Relaxed crystal structures

Mg16Sn16SbP31 (C2), relaxed in r2SCANh:
{"group": "C2", "cell": {"a": 25.854, "b": 11.811, "c": 11.828, "beta": 117.13}, "sites": [["Mg", "4c", 0.0626, 0, 0.4379], ["Mg", "4c", 0.0631, 0.5, 0.4397], ["Mg", "4c", 0.0625, 0.5011, 0.9381], ["Mg", "4c", 0.07, 0.014, 0.9326], ["Mg", "4c", 0.1873, 0.7499, 0.0635], ["Mg", "4c", 0.1876, 0.2498, 0.5627], ["Mg", "4c", 0.1883, 0.252, 0.062], ["Mg", "4c", 0.189, 0.7487, 0.566], ["Sn", "4c", 0.0624, 0.2511, 0.1877], ["Sn", "4c", 0.0624, 0.2528, 0.6859], ["Sn", "4c", 0.0625, 0.75, 0.6869], ["Sn", "4c", 0.0659, 0.7453, 0.1991], ["Sn", "4c", 0.188, 0.0006, 0.8104], ["Sn", "4c", 0.1878, 0.498, 0.3138], ["Sn", "4c", 0.1879, 0.5005, 0.8136], ["Sn", "4c", 0.1878, 0.9993, 0.3138], ["Sb", "2a", 0, 0.8851, 0], ["P", "2a", 0, 0.373, 0], ["P", "2b", 0, 0.3751, 0.5], ["P", "2b", 0, 0.8727, 0.5], ["P", "4c", 0.0001, 0.1303, 0.253], ["P", "4c", 0, 0.625, 0.2531], ["P", "4c", 0.1247, 0.126, 0.6269], ["P", "4c", 0.1249, 0.3748, 0.3735], ["P", "4c", 0.1249, 0.3759, 0.8725], ["P", "4c", 0.126, 0.6231, 0.1307], ["P", "4c", 0.1256, 0.625, 0.6286], ["P", "4c", 0.1273, 0.1291, 0.1321], ["P", "4c", 0.1267, 0.8743, 0.8713], ["P", "4c", 0.1272, 0.8748, 0.3795], ["P", "4c", 0.25, 0.1218, 0.5004], ["P", "4c", 0.2499, 0.1227, 0.9987], ["P", "4c", 0.2497, 0.3772, 0.2496], ["P", "4c", 0.25, 0.3775, 0.7501]]}

Mg15Sn16GeP32 (I-4), relaxed in r2SCANh:
{"group": "I-4", "cell": {"a": 11.806, "c": 22.924}, "sites": [["Mg", "2a", 0, 0, 0], ["Mg", "4f", 0, 0.5, 0.0002], ["Mg", "8g", 0.0005, 0.2499, 0.8749], ["Mg", "8g", 0.0008, 0.2506, 0.3749], ["Mg", "8g", 0.2497, 0.7501, 0.7504], ["Sn", "2c", 0, 0.5, 0.25], ["Sn", "2d", 0, 0.5, 0.75], ["Sn", "4e", 0, 0, 0.2502], ["Sn", "8g", 0, 0.2497, 0.1252], ["Sn", "8g", 0.0001, 0.7491, 0.6252], ["Sn", "8g", 0.248, 0.7518, 0.9998], ["Ge", "2b", 0, 0, 0.5], ["P", "8g", 0.1224, 0.8748, 0.6873], ["P", "8g", 0.1227, 0.3751, 0.1874], ["P", "8g", 0.1228, 0.3756, 0.6874], ["P", "8g", 0.1228, 0.8747, 0.1879], ["P", "8g", 0.1236, 0.1258, 0.0629], ["P", "8g", 0.1251, 0.6273, 0.5622], ["P", "8g", 0.1248, 0.6279, 0.0625], ["P", "8g", 0.1278, 0.1301, 0.5634]]}

Mg16ZrSn15P32 (I-4), relaxed in r2SCANh:
{"group": "I-4", "cell": {"a": 11.785, "c": 22.954}, "sites": [["Mg", "2a", 0, 0, 0], ["Mg", "2b", 0, 0, 0.5], ["Mg", "4f", 0, 0.5, 0.0001], ["Mg", "8g", 0.0001, 0.2509, 0.625], ["Mg", "8g", 0.0013, 0.2504, 0.1255], ["Mg", "8g", 0.2495, 0.2495, 0.2497], ["Zr", "2c", 0, 0.5, 0.25], ["Sn", "2d", 0, 0.5, 0.75], ["Sn", "4e", 0, 0, 0.2501], ["Sn", "8g", 0.0002, 0.2494, 0.8749], ["Sn", "8g", 0.0001, 0.7524, 0.376], ["Sn", "8g", 0.2494, 0.7501, 0.0001], ["P", "8g", 0.1204, 0.6273, 0.3129], ["P", "8g", 0.1222, 0.6254, 0.8124], ["P", "8g", 0.123, 0.1244, 0.3127], ["P", "8g", 0.1233, 0.1248, 0.8123], ["P", "8g", 0.1247, 0.3724, 0.9376], ["P", "8g", 0.125, 0.3728, 0.4372], ["P", "8g", 0.1249, 0.8732, 0.9375], ["P", "8g", 0.1258, 0.1261, 0.5619]]}

Mg16Sn15GeP32 (I-4), relaxed in r2SCANh:
{"group": "I-4", "cell": {"a": 11.758, "c": 22.842}, "sites": [["Mg", "2a", 0, 0, 0], ["Mg", "2b", 0, 0, 0.5], ["Mg", "4f", 0, 0.5, 0.0002], ["Mg", "8g", 0.0002, 0.2524, 0.6268], ["Mg", "8g", 0.0006, 0.7504, 0.1248], ["Mg", "8g", 0.2477, 0.748, 0.7497], ["Sn", "2c", 0, 0.5, 0.25], ["Sn", "4e", 0, 0, 0.2498], ["Sn", "8g", 0.0002, 0.2497, 0.3748], ["Sn", "8g", 0.0013, 0.7465, 0.8736], ["Sn", "8g", 0.2493, 0.7498, 0.5003], ["Ge", "2d", 0, 0.5, 0.75], ["P", "8g", 0.1151, 0.3826, 0.8084], ["P", "8g", 0.1235, 0.1297, 0.9366], ["P", "8g", 0.1228, 0.8748, 0.3121], ["P", "8g", 0.1234, 0.875, 0.8125], ["P", "8g", 0.1237, 0.3743, 0.3124], ["P", "8g", 0.1249, 0.6272, 0.4373], ["P", "8g", 0.1259, 0.6264, 0.9378], ["P", "8g", 0.1259, 0.8736, 0.5635]]}

Mg16HfSn15P32 (I-4), relaxed in r2SCANh:
{"group": "I-4", "cell": {"a": 11.777, "c": 22.96}, "sites": [["Mg", "2a", 0, 0, 0], ["Mg", "2b", 0, 0, 0.5], ["Mg", "4f", 0, 0.5, 0.0001], ["Mg", "8g", 0.0002, 0.2508, 0.625], ["Mg", "8g", 0.0014, 0.2508, 0.1258], ["Mg", "8g", 0.2493, 0.2497, 0.2496], ["Hf", "2c", 0, 0.5, 0.25], ["Sn", "2d", 0, 0.5, 0.75], ["Sn", "4e", 0, 0, 0.2501], ["Sn", "8g", 0.0002, 0.248, 0.3758], ["Sn", "8g", 0.0003, 0.2493, 0.8749], ["Sn", "8g", 0.2494, 0.7502, 0], ["P", "8g", 0.1193, 0.6264, 0.3123], ["P", "8g", 0.1222, 0.6254, 0.8125], ["P", "8g", 0.1231, 0.1244, 0.3127], ["P", "8g", 0.1234, 0.1248, 0.8122], ["P", "8g", 0.1248, 0.3724, 0.9376], ["P", "8g", 0.1251, 0.373, 0.4373], ["P", "8g", 0.125, 0.8733, 0.9374], ["P", "8g", 0.1258, 0.8737, 0.438]]}

Mg15ZnSn16P32 (I-4), relaxed in r2SCANh:
{"group": "I-4", "cell": {"a": 11.748, "c": 22.924}, "sites": [["Mg", "2a", 0, 0, 0], ["Mg", "4f", 0, 0.5, 0.0003], ["Mg", "8g", 0.0002, 0.2485, 0.6243], ["Mg", "8g", 0.0006, 0.2506, 0.1249], ["Mg", "8g", 0.2496, 0.2497, 0.7501], ["Zn", "2b", 0, 0, 0.5], ["Sn", "2c", 0, 0.5, 0.25], ["Sn", "2d", 0, 0.5, 0.75], ["Sn", "4e", 0, 0, 0.2496], ["Sn", "8g", 0.0003, 0.2474, 0.3756], ["Sn", "8g", 0.0003, 0.7497, 0.8752], ["Sn", "8g", 0.2475, 0.7524, 0.5003], ["P", "8g", 0.1193, 0.8792, 0.4401], ["P", "8g", 0.1223, 0.6264, 0.3129], ["P", "8g", 0.1234, 0.1245, 0.3121], ["P", "8g", 0.123, 0.1249, 0.813], ["P", "8g", 0.1237, 0.6247, 0.8128], ["P", "8g", 0.1246, 0.3723, 0.4373], ["P", "8g", 0.1251, 0.3736, 0.9375], ["P", "8g", 0.1268, 0.8713, 0.9379]]}

Mg16Sn15SiP32 (I-4), relaxed in r2SCANh:
{"group": "I-4", "cell": {"a": 11.756, "c": 22.763}, "sites": [["Mg", "2a", 0, 0, 0], ["Mg", "2b", 0, 0, 0.5], ["Mg", "4f", 0, 0.5, 0.0002], ["Mg", "8g", 0.0002, 0.2534, 0.6278], ["Mg", "8g", 0.0009, 0.2494, 0.1247], ["Mg", "8g", 0.2466, 0.2527, 0.7495], ["Sn", "2c", 0, 0.5, 0.25], ["Sn", "4e", 0, 0, 0.2496], ["Sn", "8g", 0.0002, 0.7505, 0.3748], ["Sn", "8g", 0.0019, 0.2549, 0.873], ["Sn", "8g", 0.2491, 0.2501, 0.5004], ["Si", "2d", 0, 0.5, 0.75], ["P", "8g", 0.1115, 0.6144, 0.8064], ["P", "8g", 0.123, 0.1252, 0.3119], ["P", "8g", 0.1229, 0.8693, 0.9363], ["P", "8g", 0.1237, 0.125, 0.8126], ["P", "8g", 0.124, 0.626, 0.3123], ["P", "8g", 0.1253, 0.1269, 0.5639], ["P", "8g", 0.1249, 0.3728, 0.4373], ["P", "8g", 0.1258, 0.6264, 0.5622]]}

Mg15PbSn16P32 (I-4), relaxed in r2SCANh:
{"group": "I-4", "cell": {"a": 11.849, "c": 22.947}, "sites": [["Mg", "2a", 0, 0, 0], ["Mg", "4f", 0, 0.5, 0.0005], ["Mg", "8g", 0.0012, 0.2495, 0.8749], ["Mg", "8g", 0.0024, 0.2537, 0.373], ["Mg", "8g", 0.2494, 0.75, 0.7507], ["Pb", "2b", 0, 0, 0.5], ["Sn", "2c", 0, 0.5, 0.25], ["Sn", "2d", 0, 0.5, 0.75], ["Sn", "4e", 0, 0, 0.2504], ["Sn", "8g", 0.0003, 0.2541, 0.626], ["Sn", "8g", 0.0002, 0.7509, 0.1254], ["Sn", "8g", 0.2452, 0.7541, 0.9993], ["P", "8g", 0.1211, 0.3744, 0.1879], ["P", "8g", 0.1217, 0.124, 0.0632], ["P", "8g", 0.1223, 0.6232, 0.8122], ["P", "8g", 0.1216, 0.8738, 0.6873], ["P", "8g", 0.1227, 0.8746, 0.1884], ["P", "8g", 0.1254, 0.6272, 0.5618], ["P", "8g", 0.1246, 0.6288, 0.0624], ["P", "8g", 0.1388, 0.1391, 0.5693]]}

Mg16Sn16BiP31 (C2), relaxed in r2SCANh:
{"group": "C2", "cell": {"a": 25.876, "b": 11.811, "c": 11.842, "beta": 117.15}, "sites": [["Mg", "4c", 0.0627, 0, 0.4379], ["Mg", "4c", 0.0632, 0.5004, 0.4396], ["Mg", "4c", 0.0625, 0.5017, 0.9382], ["Mg", "4c", 0.0728, 0.0176, 0.9305], ["Mg", "4c", 0.1873, 0.7496, 0.064], ["Mg", "4c", 0.1877, 0.2498, 0.5626], ["Mg", "4c", 0.1884, 0.2526, 0.0619], ["Mg", "4c", 0.1892, 0.7485, 0.5666], ["Sn", "4c", 0.0622, 0.2513, 0.1876], ["Sn", "4c", 0.0624, 0.2537, 0.6853], ["Sn", "4c", 0.0624, 0.7499, 0.6865], ["Sn", "4c", 0.0661, 0.746, 0.1996], ["Sn", "4c", 0.1883, 0.0007, 0.8097], ["Sn", "4c", 0.1876, 0.498, 0.3138], ["Sn", "4c", 0.188, 0.5006, 0.8138], ["Sn", "4c", 0.188, 0.9991, 0.3144], ["Bi", "2a", 0, 0.8937, 0], ["P", "2a", 0, 0.3734, 0], ["P", "2b", 0, 0.3762, 0.5], ["P", "2b", 0, 0.8729, 0.5], ["P", "4c", 0, 0.1309, 0.2536], ["P", "4c", 0.0001, 0.6252, 0.2533], ["P", "4c", 0.1246, 0.1263, 0.6267], ["P", "4c", 0.1248, 0.3746, 0.3736], ["P", "4c", 0.1249, 0.3762, 0.8724], ["P", "4c", 0.126, 0.6232, 0.1312], ["P", "4c", 0.1257, 0.625, 0.6288], ["P", "4c", 0.1274, 0.8736, 0.8707], ["P", "4c", 0.1277, 0.1297, 0.1332], ["P", "4c", 0.1276, 0.8748, 0.3809], ["P", "4c", 0.2494, 0.3773, 0.2497], ["P", "4c", 0.2497, 0.1228, 0.9984], ["P", "4c", 0.25, 0.3777, 0.7501], ["P", "4c", 0.2499, 0.6217, 0.4994]]}
